Relaxed surfaces of Zr4SiC2 (P63/mmc)

Miller indices refer to the conventional cell with roughly a = 3.3 Å, c = 24.0 Å. A slab's termination, or an adsorbate's site, needn't be the most stable one. Unless it was free, the lattice is the bulk crystal's, which may come from another functional.

A (0001) slab with N added as an adsorbate (C12NSi6Zr24), relaxed in RPBE with the first 33 atoms held:
43
Lattice="0 5.7849 0 -5.0099 2.8925 0 0 0 36.6994" pbc="T T F"
Zr -1.67 0.964 6.271
Zr -3.34 3.857 6.271
Zr 0 3.857 6.271
C -3.34 1.928 7.505
C 0 1.928 7.505
C -1.67 4.821 7.505
Zr 0 0 8.811
Zr -1.67 2.892 8.811
Zr -3.34 5.785 8.811
Si -1.67 0.964 10.948
Si -3.34 3.857 10.948
Si 0 3.857 10.948
Zr 0 0 13.091
Zr -1.67 2.892 13.091
Zr -3.34 5.785 13.091
C -3.34 1.928 14.375
C 0 1.928 14.375
C -1.67 4.821 14.375
Zr -1.67 0.964 15.648
Zr -3.34 3.857 15.648
Zr 0 3.857 15.648
Zr -3.34 1.928 18.551
Zr 0 1.928 18.551
Zr -1.67 4.821 18.551
C -1.67 0.964 19.824
C -3.34 3.857 19.824
C 0 3.857 19.824
Zr 0 0 21.108
Zr -1.67 2.892 21.108
Zr -3.34 5.785 21.108
Si -3.34 1.928 23.251
Si 0 1.928 23.251
Si -1.67 4.821 23.251
Zr 0 0 25.307
Zr -1.67 2.892 25.393
Zr -3.34 5.785 25.393
C -1.639 0.946 26.673
C -3.371 3.839 26.673
C 0 3.892 26.673
Zr 0 1.795 27.995
Zr -3.455 1.995 27.995
Zr -1.555 4.887 27.995
N 0 0 29.074
